Relaxed structures from a DFT study of these cases:
- MoO2Cl2 adsorbed on a full inhibitor layer of butanethiol (bound by BuSH → C4H9S* + ½ H2; 5.7 per nm²) on bare Ru(0001)
- the reaction MoO2Cl2 → MoOCl2* + O* at a full inhibitor layer of butanethiol (bound by BuSH → C4H9S* + ½ H2; 5.7 per nm²) on bare Ru(0001)
- the reaction [C4H9S]* + MoO2Cl2 → Cl* + [C4H9S]MoO2Cl* at a full inhibitor layer of butanethiol (bound by BuSH → C4H9S* + ½ H2; 5.7 per nm²) on bare Ru(0001)
- MoO2Cl2 adsorbed on a full inhibitor layer of butanethiol (bound by BuSH → C4H9S* + ½ H2; 5.7 per nm²), less one molecule per cell, on bare Ru(0001)
- the reaction MoO2Cl2 → MoO2Cl2* (between the inhibitors) at a full inhibitor layer of butanethiol (bound by BuSH → C4H9S* + ½ H2; 5.7 per nm²), less one molecule per cell, on bare Ru(0001)
- the reaction MoO2Cl2 → MoOCl2* + O* at a full inhibitor layer of butanethiol (bound by BuSH → C4H9S* + ½ H2; 5.7 per nm²), less one molecule per cell, on bare Ru(0001)
- the reaction [C4H9S]* + MoO2Cl2 → Cl* + [C4H9S]MoO2Cl* at a full inhibitor layer of butanethiol (bound by BuSH → C4H9S* + ½ H2; 5.7 per nm²), less one molecule per cell, on bare Ru(0001)

They can include metastable forms and reference structures, such as a clean host or a free molecule. Learned potentials proposed many of the starting structures, and made any amorphous part.

A slab (C36H81Ru100S9), relaxed in r2SCAN+rVV10 with the first 50 atoms held:
226
Lattice="13.485 0 0 -6.7425 11.6784 0 0 0 27.5" pbc="T T F"
Ru 0 1.557 6
Ru 2.697 1.557 6
Ru 5.394 1.557 6
Ru 8.091 1.557 6
Ru 10.788 1.557 6
Ru -1.349 3.893 6
Ru 1.348 3.893 6
Ru 4.045 3.893 6
Ru 6.742 3.893 6
Ru 9.439 3.893 6
Ru -2.697 6.229 6
Ru 0 6.229 6
Ru 2.697 6.229 6
Ru 5.394 6.229 6
Ru 8.091 6.229 6
Ru -4.046 8.564 6
Ru -1.349 8.564 6
Ru 1.348 8.564 6
Ru 4.045 8.564 6
Ru 6.742 8.564 6
Ru -5.394 10.9 6
Ru -2.697 10.9 6
Ru 0 10.9 6
Ru 2.697 10.9 6
Ru 5.394 10.9 6
Ru 1.348 0.779 8.126
Ru 4.045 0.779 8.126
Ru 6.742 0.779 8.126
Ru 9.439 0.779 8.126
Ru 12.136 0.779 8.126
Ru 0 3.114 8.126
Ru 2.697 3.114 8.126
Ru 5.394 3.114 8.126
Ru 8.091 3.114 8.126
Ru 10.788 3.114 8.126
Ru -1.349 5.45 8.126
Ru 1.348 5.45 8.126
Ru 4.045 5.45 8.126
Ru 6.742 5.45 8.126
Ru 9.439 5.45 8.126
Ru -2.697 7.786 8.126
Ru 0 7.786 8.126
Ru 2.697 7.786 8.126
Ru 5.394 7.786 8.126
Ru 8.091 7.786 8.126
Ru -4.046 10.121 8.126
Ru -1.349 10.121 8.126
Ru 1.348 10.121 8.126
Ru 4.045 10.121 8.126
Ru 6.742 10.121 8.126
Ru 8.084 1.549 10.241
Ru 2.697 1.557 10.223
Ru 5.4 1.55 10.238
Ru -1.35 3.89 10.242
Ru 1.346 3.883 10.25
Ru 9.441 3.876 10.242
Ru -2.693 6.232 10.245
Ru 0.002 6.232 10.241
Ru 2.711 6.237 10.25
Ru 5.399 6.226 10.228
Ru 8.08 6.236 10.247
Ru -4.05 8.564 10.242
Ru -1.351 8.561 10.236
Ru 1.349 8.564 10.245
Ru -2.7 10.902 10.238
Ru 10.778 1.548 10.254
Ru 0.003 1.557 10.265
Ru 4.049 3.89 10.255
Ru 6.737 3.896 10.254
Ru 4.057 8.563 10.254
Ru 6.737 8.567 10.268
Ru -5.397 10.907 10.255
Ru 0.009 10.903 10.259
Ru 2.703 10.896 10.284
Ru 5.394 10.902 10.261
Ru 1.364 0.778 12.312
Ru 4.057 0.78 12.288
Ru 6.756 0.758 12.341
Ru 9.428 0.777 12.333
Ru 12.089 0.765 12.338
Ru 0.009 3.104 12.321
Ru 2.7 3.116 12.315
Ru 5.39 3.107 12.325
Ru 10.817 3.146 12.322
Ru 8.1 3.152 12.291
Ru 4.025 5.422 12.305
Ru 6.725 5.437 12.33
Ru 9.432 5.426 12.297
Ru -1.344 5.488 12.301
Ru 1.375 5.461 12.299
Ru -2.662 7.77 12.31
Ru -0.022 7.78 12.303
Ru 2.667 7.795 12.324
Ru 5.385 7.766 12.309
Ru 8.078 7.785 12.315
Ru -4.015 10.124 12.32
Ru -1.348 10.126 12.264
Ru 1.332 10.147 12.328
Ru 6.749 10.171 12.344
Ru 4.097 10.077 12.354
S -1.332 4.02 14.044
S -4.013 8.501 13.995
S 5.355 1.506 14.078
S 2.724 4.601 14.126
S 8.059 4.671 14.101
S 1.249 8.498 14.059
S 10.648 1.011 14.274
S 4.629 8.541 14.34
S -5.715 11.38 14.315
H 6.567 7.548 15.319
H 4.712 4.326 15.424
H 6.681 9.311 15.418
H 3.035 10.7 15.388
H -0.62 1.122 15.46
H 1.023 1.76 15.519
H 7.106 3.038 15.549
H -2.433 11.541 15.47
C 0.423 0.852 15.64
C 4.465 0.937 15.606
H 3.488 1.427 15.55
C 3.78 4.861 15.63
H 3.996 5.935 15.644
H 1.566 6.744 15.613
C 6.017 8.457 15.577
H 8.867 3.087 15.679
C 7.965 3.703 15.668
H -2.78 4.863 15.714
C 1.038 7.696 15.713
C 3.736 11.484 15.671
C -1.99 4.107 15.758
H -2.285 7.123 15.768
H -0.031 7.49 15.792
C -3.982 8.405 15.83
H 4.722 11.033 15.803
H 11.036 3.127 15.905
H 8.744 7.662 16.086
H -1.889 8.788 16.149
H -4.312 9.386 16.182
C -2.618 7.992 16.347
H -0.12 3.706 16.731
H -0.557 5.406 16.714
H 2.613 8.72 16.739
H 8.985 0.86 16.801
H 2.889 3.319 16.836
C -0.965 4.396 16.834
C 10.037 0.567 16.912
H 6.171 0.738 16.894
C 5.207 1.263 16.883
H 5.434 2.334 16.91
C 3.103 4.392 16.904
C 7.847 4.596 16.886
H 6.892 5.135 16.851
H 8.635 5.36 16.859
C 1.547 8.518 16.878
H 1.037 9.49 16.902
C 0.649 0.207 16.996
H 10.604 1.503 16.988
H 2.132 4.889 17.011
C 5.477 8.4 16.995
H -5.062 11.514 17.049
H 4.747 7.585 17.077
H 6.745 11.006 17.098
H 4.926 9.318 17.221
H 7.099 7.262 17.843
C -2.651 7.652 17.838
H 1.035 2.042 18.04
H 4.908 4.125 18.048
H -3.487 6.967 18.024
C 6.568 8.199 18.045
H 7.314 8.996 17.956
H -2.673 11.52 18.018
C 4.388 0.884 18.112
H -0.631 1.507 18.138
H 3.468 1.479 18.122
C 3.965 4.676 18.133
H 4.239 5.737 18.138
H 1.804 6.791 18.128
H -1.744 7.096 18.094
H 2.98 10.501 18.125
C 0.405 1.152 18.165
H 7.222 2.994 18.183
H 8.939 3.313 18.217
C 7.96 3.803 18.185
C -1.598 4.238 18.217
C 1.312 7.768 18.189
C 3.485 11.464 18.206
H 11.499 3.218 18.311
H -2.47 4.896 18.293
H 0.241 7.561 18.283
H 4.551 11.242 18.333
H -3.67 9.441 18.546
H -1.906 9.524 18.622
C -2.767 8.862 18.753
H 8.651 0.771 19.326
H 0.225 3.846 19.316
H -0.246 5.543 19.303
H 6.053 0.466 19.434
C 9.714 0.533 19.429
C 5.144 1.074 19.419
C 3.277 4.326 19.446
C -0.632 4.522 19.357
C 7.771 4.672 19.42
H 6.787 5.149 19.42
C 1.793 8.499 19.434
H 2.874 8.655 19.41
C 0.695 0.5 19.51
H 2.969 3.277 19.467
H 8.519 5.47 19.457
C 6.009 8.177 19.462
H 1.317 9.479 19.528
H 1.732 0.155 19.558
H 10.248 1.478 19.565
H 5.443 2.117 19.556
H 2.381 4.935 19.591
H 5.288 7.364 19.588
H 5.49 9.112 19.691
H 6.795 11.308 19.67
H -2.8 8.564 19.804
H 6.797 8.04 20.206
H 4.536 0.788 20.28
H 0.533 1.193 20.339
H 7.861 4.089 20.339
H -1.112 4.397 20.33
H 3.937 4.495 20.299
H 1.56 7.928 20.336
H 3.098 11.623 20.34

A slab (C36H81Ru100S9), relaxed in r2SCAN+rVV10 with the first 50 atoms held:
226
Lattice="13.485 0 0 -6.7425 11.6784 0 0 0 27.5" pbc="T T F"
Ru 0 1.557 6
Ru 2.697 1.557 6
Ru 5.394 1.557 6
Ru 8.091 1.557 6
Ru 10.788 1.557 6
Ru -1.349 3.893 6
Ru 1.348 3.893 6
Ru 4.045 3.893 6
Ru 6.742 3.893 6
Ru 9.439 3.893 6
Ru -2.697 6.229 6
Ru 0 6.229 6
Ru 2.697 6.229 6
Ru 5.394 6.229 6
Ru 8.091 6.229 6
Ru -4.046 8.564 6
Ru -1.349 8.564 6
Ru 1.348 8.564 6
Ru 4.045 8.564 6
Ru 6.742 8.564 6
Ru -5.394 10.9 6
Ru -2.697 10.9 6
Ru 0 10.9 6
Ru 2.697 10.9 6
Ru 5.394 10.9 6
Ru 1.348 0.779 8.126
Ru 4.045 0.779 8.126
Ru 6.742 0.779 8.126
Ru 9.439 0.779 8.126
Ru 12.136 0.779 8.126
Ru 0 3.114 8.126
Ru 2.697 3.114 8.126
Ru 5.394 3.114 8.126
Ru 8.091 3.114 8.126
Ru 10.788 3.114 8.126
Ru -1.349 5.45 8.126
Ru 1.348 5.45 8.126
Ru 4.045 5.45 8.126
Ru 6.742 5.45 8.126
Ru 9.439 5.45 8.126
Ru -2.697 7.786 8.126
Ru 0 7.786 8.126
Ru 2.697 7.786 8.126
Ru 5.394 7.786 8.126
Ru 8.091 7.786 8.126
Ru -4.046 10.121 8.126
Ru -1.349 10.121 8.126
Ru 1.348 10.121 8.126
Ru 4.045 10.121 8.126
Ru 6.742 10.121 8.126
Ru 2.705 1.575 10.246
Ru 5.399 1.568 10.231
Ru 8.089 1.565 10.236
Ru -1.362 3.895 10.228
Ru 1.356 3.889 10.237
Ru 4.059 3.892 10.248
Ru -2.692 6.223 10.241
Ru -0.005 6.221 10.234
Ru 2.689 6.24 10.233
Ru 5.399 6.221 10.237
Ru 8.082 6.226 10.236
Ru -4.062 8.572 10.243
Ru -1.343 8.564 10.24
Ru 4.044 8.572 10.234
Ru 6.744 8.579 10.246
Ru -2.707 10.899 10.241
Ru 0.004 10.903 10.243
Ru 2.695 10.905 10.224
Ru -0.008 1.55 10.255
Ru 10.782 1.58 10.252
Ru 6.712 3.878 10.285
Ru 9.472 3.875 10.274
Ru 1.354 8.565 10.252
Ru -5.407 10.898 10.262
Ru 5.408 10.889 10.263
Ru 1.37 0.814 12.317
Ru 4.054 0.764 12.284
Ru 6.785 0.762 12.301
Ru 9.444 0.771 12.279
Ru 12.144 0.785 12.299
Ru 0.036 3.117 12.297
Ru 2.638 3.111 12.318
Ru 8.115 3.131 12.327
Ru 9.392 5.434 12.293
Ru -1.341 5.509 12.315
Ru 1.35 5.488 12.267
Ru 4.023 5.509 12.286
Ru 6.755 5.496 12.32
Ru 2.695 7.748 12.281
Ru -2.68 7.756 12.3
Ru 0.026 7.805 12.319
Ru 5.369 7.779 12.309
Ru 8.115 7.786 12.307
Ru -4.025 10.109 12.332
Ru -1.347 10.105 12.297
Ru 1.384 10.111 12.318
Ru 4.045 10.088 12.295
Ru 5.364 3.125 12.566
Ru 10.79 3.079 12.629
Ru 6.737 10.207 12.613
S 5.423 1.328 14.043
S -1.066 4.078 14.033
S 3.916 4.18 14.083
S 8.103 4.667 14.106
S -4.048 8.479 14.054
S 5.173 9.185 14.099
S 0.034 9.357 14.074
S 10.435 1.375 14.234
S -5.588 11.411 14.318
H -0.456 1.287 15.261
H 8.674 0.4 15.519
H 8.491 2.155 15.45
H 4.838 5.854 15.507
C 0.061 0.413 15.642
C 9.205 1.349 15.639
H 3.667 1.626 15.607
H 9.59 5.872 15.56
H 0.923 7.765 15.614
H 3.398 8.726 15.598
H -2.404 11.671 15.646
C 4.598 1.056 15.674
H 9.819 4.122 15.656
C 4.573 4.812 15.701
C 9.069 4.918 15.669
C 0.114 8.497 15.702
C 4.297 9.337 15.725
H 8 9.297 15.725
H 0.367 3.442 15.802
C -0.671 3.783 15.82
H 8.168 7.538 15.849
H -0.833 7.956 15.785
C -4.764 8.475 15.756
H 3.989 10.385 15.793
H 6.053 11.324 15.841
H 5.492 4.252 15.882
H -1.307 2.94 16.097
H 2.656 5.226 16.576
H -0.123 5.724 16.574
H -1.844 5.381 16.68
H -3.152 9.564 16.667
H 1.285 9.976 16.727
H 1.44 1.638 16.758
C 3.567 4.664 16.822
C -0.85 4.935 16.789
H 7.423 5.651 16.843
H 5.451 7.862 16.782
H -0.454 10.223 16.847
C 0.892 0.695 16.884
H 6.372 0.875 16.872
C 5.418 1.41 16.896
H 5.662 2.478 16.892
H 3.266 3.613 16.919
H 7.651 3.914 16.93
C 8.191 4.869 16.903
H -3.053 7.823 16.892
C -3.754 8.668 16.868
C 5.127 8.901 16.916
C 0.329 9.454 16.856
H 10.685 0.681 17.042
C 9.902 1.447 16.982
H 6.043 9.498 16.972
H -5.082 11.597 16.993
H 10.419 2.411 17.064
H 4.433 6.208 18.035
H 8.413 0.343 18.068
H -0.721 1.513 18.057
H 3.661 1.529 18.133
H 8.193 2.077 18.129
C 4.144 5.158 18.145
H 9.544 5.99 18.138
C 0.053 0.747 18.158
C 4.654 1.067 18.174
C 8.954 1.291 18.166
H 9.758 4.257 18.245
C -0.665 4.402 18.212
C 8.996 5.042 18.187
H 1.059 7.914 18.161
H 3.46 8.405 18.189
C 0.305 8.712 18.187
C -4.455 8.805 18.219
C 4.348 9.048 18.221
H -5.085 9.702 18.2
H -2.267 11.663 18.2
H 0.323 3.933 18.289
H -0.663 8.21 18.286
H 3.971 10.077 18.294
H 6.261 11.473 18.267
H -1.39 3.597 18.377
H 5.071 4.611 18.356
H 8.342 7.961 18.355
H 2.258 5.571 19.13
H -0.067 6.222 19.233
H 1.398 1.978 19.331
C 3.179 5.01 19.312
C -0.824 5.442 19.309
H -1.803 5.925 19.251
H -2.787 9.705 19.277
C 0.886 1.014 19.403
C 5.369 1.509 19.443
C 8.13 5.012 19.437
H 7.369 5.797 19.405
H 5.564 7.695 19.405
C 5.187 8.721 19.449
C -3.491 8.877 19.393
C 0.546 9.606 19.393
H 1.537 10.065 19.353
H -0.192 10.412 19.434
H 1.654 0.246 19.534
H 6.361 1.059 19.518
C 9.679 1.335 19.504
H 5.498 2.595 19.458
H 2.902 3.963 19.461
H 7.611 4.054 19.531
H -2.902 7.959 19.475
H 6.053 9.384 19.518
H 10.427 0.539 19.572
H 10.203 2.286 19.637
H 3.614 5.376 20.244
H 0.271 1.032 20.305
H 4.805 1.23 20.337
H 8.988 1.217 20.341
H -0.736 4.986 20.298
H 8.724 5.159 20.342
H -4.019 9.018 20.338
H 0.475 9.044 20.327
H 4.609 8.825 20.369

A slab (C36Cl2H81MoO2Ru100S9), relaxed in r2SCAN+rVV10 with the first 50 atoms held:
231
Lattice="13.485 0 0 -6.7425 11.6784 0 0 0 30" pbc="T T F"
Ru 0 1.557 6
Ru 2.697 1.557 6
Ru 5.394 1.557 6
Ru 8.091 1.557 6
Ru 10.788 1.557 6
Ru -1.349 3.893 6
Ru 1.348 3.893 6
Ru 4.045 3.893 6
Ru 6.742 3.893 6
Ru 9.439 3.893 6
Ru -2.697 6.229 6
Ru 0 6.229 6
Ru 2.697 6.229 6
Ru 5.394 6.229 6
Ru 8.091 6.229 6
Ru -4.046 8.564 6
Ru -1.349 8.564 6
Ru 1.348 8.564 6
Ru 4.045 8.564 6
Ru 6.742 8.564 6
Ru -5.394 10.9 6
Ru -2.697 10.9 6
Ru 0 10.9 6
Ru 2.697 10.9 6
Ru 5.394 10.9 6
Ru 1.348 0.779 8.126
Ru 4.045 0.779 8.126
Ru 6.742 0.779 8.126
Ru 9.439 0.779 8.126
Ru 12.136 0.779 8.126
Ru 0 3.114 8.126
Ru 2.697 3.114 8.126
Ru 5.394 3.114 8.126
Ru 8.091 3.114 8.126
Ru 10.788 3.114 8.126
Ru -1.349 5.45 8.126
Ru 1.348 5.45 8.126
Ru 4.045 5.45 8.126
Ru 6.742 5.45 8.126
Ru 9.439 5.45 8.126
Ru -2.697 7.786 8.126
Ru 0 7.786 8.126
Ru 2.697 7.786 8.126
Ru 5.394 7.786 8.126
Ru 8.091 7.786 8.126
Ru -4.046 10.121 8.126
Ru -1.349 10.121 8.126
Ru 1.348 10.121 8.126
Ru 4.045 10.121 8.126
Ru 6.742 10.121 8.126
Ru 8.092 1.549 10.229
Ru 2.699 1.57 10.236
Ru 5.396 1.559 10.239
Ru 10.774 1.571 10.245
Ru -1.358 3.885 10.221
Ru 6.738 3.896 10.24
Ru -2.708 6.224 10.224
Ru 0.004 6.229 10.228
Ru 2.708 6.222 10.241
Ru -4.06 8.578 10.239
Ru -1.346 8.56 10.225
Ru -5.404 10.902 10.243
Ru -2.71 10.904 10.241
Ru 0.007 10.901 10.24
Ru 2.699 10.894 10.221
Ru -0.005 1.557 10.257
Ru 1.361 3.901 10.258
Ru 4.042 3.915 10.289
Ru 9.469 3.871 10.268
Ru 5.384 6.218 10.256
Ru 8.076 6.228 10.255
Ru 1.368 8.551 10.261
Ru 4.045 8.553 10.256
Ru 6.749 8.581 10.258
Ru 5.414 10.887 10.27
Ru 9.426 0.745 12.274
Ru 1.372 0.784 12.295
Ru 4.056 0.78 12.292
Ru 6.768 0.765 12.31
Ru 12.144 0.786 12.303
Ru -0.013 3.138 12.296
Ru 2.64 3.105 12.333
Ru 5.385 3.078 12.314
Ru 8.114 3.127 12.297
Ru 1.272 5.447 12.343
Ru 6.784 5.435 12.317
Ru 9.418 5.443 12.272
Ru -1.374 5.504 12.264
Ru -2.7 7.772 12.272
Ru -0.034 7.805 12.288
Ru 5.421 7.779 12.307
Ru 8.106 7.768 12.324
Ru -4.026 10.116 12.32
Ru -1.336 10.111 12.294
Ru 1.359 10.128 12.305
Ru 4.052 10.097 12.3
Ru 2.711 7.817 12.373
Ru 4.14 5.434 12.488
Ru 10.738 3.065 12.585
Ru 6.744 10.209 12.642
S 5.378 1.494 14.049
S -1.274 4.091 14.006
S -3.943 8.518 14.037
S 0.025 9.358 14.046
S 5.261 9.239 14.063
S 10.514 1.325 14.165
S 7.719 4.374 14.222
O 0.813 5.716 14.315
S -5.602 11.437 14.346
O 2.725 7.9 14.439
Mo 2.556 6.119 14.491
Cl 2.176 3.111 14.663
S 4.624 4.937 14.727
H 9.904 5.354 14.9
H -0.078 1.659 15.191
C 8.903 5.279 15.333
H 8.474 6.28 15.346
H 8.642 0.655 15.479
C 0.192 0.703 15.632
H 8.921 2.386 15.595
H 6.437 6.286 15.6
H -2.248 7.934 15.585
C 9.404 1.413 15.664
C -3.261 8.305 15.738
C 4.797 1.555 15.796
H 4.245 2.496 15.83
C -0.99 4.009 15.817
H 12.764 0.155 15.853
H 4.074 0.74 15.877
H 0.053 3.687 15.873
C 5.428 6.065 15.942
C 0.045 9.18 15.884
C 5.046 9.484 15.866
H 4.665 10.504 15.945
H 4.861 6.991 15.983
H -1.64 3.201 16.149
H -0.15 8.12 16.062
H 4.223 8.815 16.129
H -3.851 7.507 16.18
H -0.804 9.772 16.226
H -2.686 10.323 16.22
H -0.446 6.008 16.318
H 2.115 8.914 16.291
H 7.104 9.872 16.322
H 1.614 10.601 16.292
H -2.173 5.688 16.505
H 1.929 1.494 16.595
C -1.177 5.266 16.641
C -3.296 9.516 16.639
C 1.317 9.591 16.589
H 6.632 2.241 16.681
C 8.908 4.659 16.73
H 6.61 8.228 16.652
C 6.283 9.27 16.715
H -4.312 9.907 16.7
H 8.021 4.027 16.838
H 9.771 3.997 16.848
H 6.325 0.527 16.933
C 1.071 0.874 16.865
C 5.842 1.511 16.888
Cl 2.208 6.168 16.941
H 10.592 0.207 16.995
C 10.14 1.203 16.972
H 10.973 1.905 17.059
H -5.266 11.586 17.176
H 6.158 4.597 17.348
H 4.413 4.756 17.275
C 5.346 5.327 17.276
H -0.229 2.372 17.692
H 8.084 6.398 17.673
H 9.823 6.272 17.827
C 8.901 5.689 17.854
H -1.887 8.505 17.908
C 0.344 1.515 18.045
C -2.8 9.096 18.023
H 8.685 2.302 18.108
C -0.932 4.9 18.108
C 1.102 9.519 18.101
H 8.483 0.57 18.192
C 9.236 1.363 18.19
C 5.144 1.838 18.213
H 4.752 2.855 18.153
H 0.06 4.446 18.178
C 5.991 9.64 18.168
H 5.616 10.668 18.2
H 4.266 1.194 18.312
H 4.562 7.003 18.325
H 0.524 8.621 18.334
H -1.653 4.129 18.412
H 0.492 10.368 18.431
H -0.387 0.816 18.463
C 5.308 6.226 18.505
H -3.54 8.422 18.467
H 5.18 9.014 18.541
H 3.075 10.284 18.569
H -1.731 10.884 18.565
H 2.004 2.717 18.74
H 6.267 6.73 18.655
H 2.923 8.527 18.652
H -0.249 6.82 18.803
H -5.484 10.182 18.782
C 2.413 9.468 18.866
C -2.524 10.252 18.965
C 1.305 1.973 19.133
C -0.99 6.068 19.079
H -1.972 6.542 19.099
H 7.598 8.491 19.064
C 7.198 9.508 19.083
H -3.407 10.88 19.106
C 8.748 5.064 19.232
H 7.821 4.49 19.3
H 6.856 2.402 19.425
H 1.893 1.137 19.522
C 10.019 1.349 19.495
C 6.016 1.705 19.452
H 10.746 2.166 19.521
H 9.577 4.387 19.45
H 10.574 0.416 19.619
H 6.432 0.699 19.55
H 3.921 5.027 19.642
C 4.92 5.454 19.759
H 2.26 9.536 19.946
H -2.203 9.897 19.947
H 0.773 2.424 19.974
H 5.613 4.633 19.957
H 8.725 5.825 20.015
H -0.762 5.736 20.094
H 6.938 9.744 20.117
H 9.357 1.46 20.357
H 5.439 1.916 20.355
H 4.909 6.1 20.639

A slab (C32ClH72Ru100S8), relaxed in r2SCAN+rVV10 with the first 50 atoms held:
213
Lattice="13.485 0 0 -6.7425 11.6784 0 0 0 30" pbc="T T F"
Ru 0 1.557 6
Ru 2.697 1.557 6
Ru 5.394 1.557 6
Ru 8.091 1.557 6
Ru 10.788 1.557 6
Ru -1.349 3.893 6
Ru 1.348 3.893 6
Ru 4.045 3.893 6
Ru 6.742 3.893 6
Ru 9.439 3.893 6
Ru -2.697 6.229 6
Ru 0 6.229 6
Ru 2.697 6.229 6
Ru 5.394 6.229 6
Ru 8.091 6.229 6
Ru -4.046 8.564 6
Ru -1.349 8.564 6
Ru 1.348 8.564 6
Ru 4.045 8.564 6
Ru 6.742 8.564 6
Ru -5.394 10.9 6
Ru -2.697 10.9 6
Ru 0 10.9 6
Ru 2.697 10.9 6
Ru 5.394 10.9 6
Ru 1.348 0.779 8.126
Ru 4.045 0.779 8.126
Ru 6.742 0.779 8.126
Ru 9.439 0.779 8.126
Ru 12.136 0.779 8.126
Ru 0 3.114 8.126
Ru 2.697 3.114 8.126
Ru 5.394 3.114 8.126
Ru 8.091 3.114 8.126
Ru 10.788 3.114 8.126
Ru -1.349 5.45 8.126
Ru 1.348 5.45 8.126
Ru 4.045 5.45 8.126
Ru 6.742 5.45 8.126
Ru 9.439 5.45 8.126
Ru -2.697 7.786 8.126
Ru 0 7.786 8.126
Ru 2.697 7.786 8.126
Ru 5.394 7.786 8.126
Ru 8.091 7.786 8.126
Ru -4.046 10.121 8.126
Ru -1.349 10.121 8.126
Ru 1.348 10.121 8.126
Ru 4.045 10.121 8.126
Ru 6.742 10.121 8.126
Ru 5.388 1.557 10.237
Ru 8.08 1.561 10.248
Ru -1.363 3.895 10.23
Ru 1.35 3.887 10.24
Ru 6.738 3.901 10.241
Ru -2.693 6.217 10.237
Ru -0.004 6.219 10.244
Ru 2.698 6.231 10.25
Ru 5.388 6.219 10.239
Ru -4.061 8.576 10.246
Ru -1.341 8.559 10.234
Ru 1.354 8.559 10.245
Ru 4.048 8.565 10.244
Ru -2.712 10.897 10.24
Ru -0.001 10.903 10.244
Ru 2.696 10.899 10.223
Ru -0.007 1.549 10.261
Ru 2.697 1.564 10.251
Ru 10.778 1.578 10.25
Ru 4.049 3.897 10.251
Ru 9.467 3.875 10.272
Ru 8.08 6.232 10.252
Ru 6.741 8.575 10.26
Ru -5.408 10.903 10.252
Ru 5.408 10.885 10.266
Ru 1.362 0.799 12.326
Ru 4.059 0.784 12.299
Ru 6.749 0.779 12.307
Ru 9.434 0.762 12.263
Ru 12.138 0.784 12.29
Ru 0.029 3.099 12.303
Ru 2.671 3.134 12.292
Ru 5.378 3.093 12.317
Ru 8.069 3.111 12.307
Ru 6.752 5.439 12.313
Ru -1.349 5.505 12.309
Ru 1.38 5.464 12.283
Ru 4.038 5.454 12.294
Ru 9.402 5.454 12.311
Ru -2.696 7.77 12.292
Ru 0.011 7.784 12.319
Ru 2.696 7.779 12.28
Ru 5.381 7.763 12.312
Ru 8.101 7.784 12.334
Ru -4.028 10.114 12.329
Ru -1.34 10.115 12.3
Ru 1.364 10.119 12.31
Ru 4.022 10.094 12.312
Ru 10.757 3.061 12.591
Ru 6.731 10.205 12.654
S -1.158 4.04 13.994
S 0.038 9.344 14.018
S 5.203 1.644 14.13
S 8.07 4.735 14.088
S -3.946 8.529 14.054
S 5.209 9.185 14.056
S 10.345 1.39 14.247
Cl 2.664 4.822 14.325
S -5.69 11.473 14.369
H -0.488 1.524 15.095
H 8.408 0.398 15.226
H 3.165 2.303 15.161
H 8.366 2.154 15.417
C 8.995 1.27 15.53
C -0.076 0.639 15.572
C 4.107 1.958 15.589
H 1.819 7.802 15.732
H -2.269 10.335 15.651
C -1.128 3.984 15.829
C 7.69 5.444 15.755
H 6.616 5.644 15.765
H 8.225 6.396 15.763
C 0.144 9.146 15.83
H 5.838 11.636 15.771
H -2.682 7.823 15.949
C -3.472 8.57 15.856
C 5.081 9.091 15.887
H 5.012 3.853 15.977
H 3.939 0.987 16.055
H -1.787 3.155 16.099
H -0.099 3.723 16.09
H -2.549 5.564 16.113
H 4.427 8.233 16.057
H -0.642 8.432 16.082
H -0.869 6.079 16.195
H 2.234 9.458 16.162
H 4.549 9.995 16.197
H 6.903 8.035 16.264
C 1.492 8.668 16.321
H 7.065 9.776 16.336
C -3.031 9.941 16.332
H -0.115 10.118 16.26
H -3.878 10.628 16.252
H -4.345 8.223 16.414
C 4.694 2.971 16.546
C -1.558 5.277 16.486
C 6.405 8.946 16.607
H 1.324 1.847 16.671
C 0.682 0.977 16.848
H 9.163 4.252 16.77
H 10.349 0.333 16.906
C 9.562 1.098 16.924
H 7.529 3.616 16.858
C 8.113 4.541 16.894
H 5.589 2.555 17.026
H 1.361 0.155 17.109
H 2.806 3.814 17.112
H 10.048 2.023 17.259
C 3.686 3.393 17.612
H 1.254 11.458 17.57
H 5.41 0.044 17.652
H -0.975 2.003 17.778
C 1.396 8.298 17.801
H -1.661 9.217 17.832
C -2.512 9.901 17.769
C 8.495 0.685 17.933
H 3.235 7.163 17.9
H 0.731 7.433 17.899
C -0.24 1.236 18.037
H 7.72 1.458 17.983
C -1.588 5.105 18.004
H 4.607 5.299 18.046
C 6.205 8.908 18.122
H 12.669 0.326 18.244
H 3.341 2.511 18.161
H -2.274 4.285 18.247
C 7.915 5.218 18.246
H 3.793 0.277 18.311
H -0.599 4.778 18.348
H 6.883 5.575 18.323
H 8.548 6.109 18.293
C -2.098 11.271 18.29
H -2.952 6.751 18.374
C 2.741 7.981 18.429
H 5.709 7.972 18.403
H 3.4 8.85 18.388
H 0.917 9.118 18.351
H -3.279 9.478 18.425
H 5.519 9.712 18.413
C 4.263 4.411 18.584
H -1.264 7.153 18.641
H 8.215 8.275 18.639
H -5.509 10.023 18.664
C -2.005 6.361 18.754
C 7.504 9.064 18.896
H 1.052 2.604 19.113
H 5.12 4 19.124
C 9.074 0.432 19.318
C 0.524 1.662 19.283
H 3.525 4.734 19.321
H -1.694 11.207 19.303
H 3.07 11.304 19.288
H 7.575 3.425 19.418
H 9.26 3.937 19.367
C 8.23 4.3 19.418
H 2.639 7.688 19.476
H 1.27 0.913 19.563
H 9.577 1.323 19.703
H -2.125 6.168 19.822
H 8.3 0.149 20.034
H 7.338 9.023 19.974
H -0.144 1.803 20.136
H 8.104 4.812 20.374

A molecule (C4ClH9MoO2S), relaxed in r2SCAN+rVV10:
18
C4ClH9MoO2S
C 1.27 -0.911 2.18
C 0.671 -0.423 0.868
C -0.822 -0.704 0.777
C -1.451 -0.314 -0.551
S -1.483 1.517 -0.791
H 0.792 -0.424 3.032
H 1.138 -1.988 2.297
H 2.338 -0.698 2.231
H 1.179 -0.902 0.024
H 0.845 0.651 0.76
H -1 -1.779 0.906
H -1.349 -0.204 1.596
H -2.498 -0.614 -0.601
H -0.926 -0.773 -1.39
Mo -0.051 1.829 -2.555
O -0.488 3.292 -3.264
O -0.28 0.562 -3.645
Cl 2.114 1.883 -1.874
